Relaxed point defects in BaZr4N6 (P21/m)

Each is one defect in a periodic cell, named by the atoms that it adds and removes. Nearby atoms may have rearranged, and its site needn't be the most stable one. Unless it was free, the lattice is the bulk crystal's, which may come from another functional.

One interstitial He atom (Ba6HeN36Zr24), relaxed in r2SCAN with the lattice free:
67
Lattice="-5.628 6.5488 -0.7449 -0.8796 -6.5377 -9.4017 -0.0041 -19.6474 0.0242" pbc="T T T"
Ba -5.33 -11.466 -9.958
Ba -5.327 -4.916 -9.968
Ba -5.343 -17.997 -9.95
He -5.137 -14.785 -9.81
N -3.926 -18.016 -7.583
N -3.925 -11.468 -7.591
N -3.922 -4.915 -7.6
N -3.844 -14.741 -7.488
N -3.846 -8.191 -7.515
N -3.848 -1.642 -7.517
N -1.068 -22.924 -7.208
N -1.067 -19.656 -7.216
N -1.068 -16.376 -7.224
N -1.068 -13.106 -7.229
N -1.067 -9.825 -7.231
N -1.067 -6.555 -7.235
Zr -4.944 -6.575 -6.754
Zr -4.946 -3.254 -6.754
Zr -4.944 -0.027 -6.759
Zr -4.944 -16.355 -6.729
Zr -4.944 -13.125 -6.735
Zr -4.944 -9.803 -6.75
Zr -2.144 -18.016 -6.436
Zr -2.144 -11.464 -6.445
Zr -2.143 -4.914 -6.45
Zr -2.132 -8.189 -6.253
Zr -2.128 -21.29 -6.24
Zr -2.133 -14.74 -6.243
N -6.065 -11.463 -5.424
N -6.068 -8.189 -5.435
N -6.063 -4.915 -5.435
N -6.069 -1.64 -5.447
N -6.06 1.636 -5.439
N -3.254 -16.379 -5.052
N -3.254 -13.097 -5.056
N -3.254 -9.827 -5.065
N -3.253 -6.549 -5.069
N -3.253 -3.278 -5.068
N -3.252 -0.001 -5.072
N -0.446 -21.286 -4.679
Zr -4.374 -11.459 -3.869
Zr -4.373 -4.912 -3.879
Zr -4.371 1.635 -3.886
Zr -4.369 -14.736 -3.671
Zr -4.368 -8.186 -3.686
Zr -4.361 -1.639 -3.689
Zr -1.565 -19.624 -3.361
Zr -1.562 -16.399 -3.373
Zr -1.563 -13.071 -3.376
Zr -1.561 -9.846 -3.378
Zr -1.56 -6.528 -3.38
Zr -1.562 -3.301 -3.382
N -5.442 -13.095 -2.886
N -5.443 -9.824 -2.895
N -5.442 -6.547 -2.898
N -5.439 -3.276 -2.9
N -5.437 0.001 -2.902
N -5.438 3.272 -2.907
N -2.661 -18.008 -2.599
N -2.662 -11.459 -2.608
N -2.575 -8.185 -2.552
N -2.661 -4.912 -2.617
N -2.588 -14.734 -2.535
N -2.582 -1.637 -2.541
Ba -1.272 -14.733 -0.174
Ba -1.175 -8.196 -0.164
Ba -1.188 -1.645 -0.172
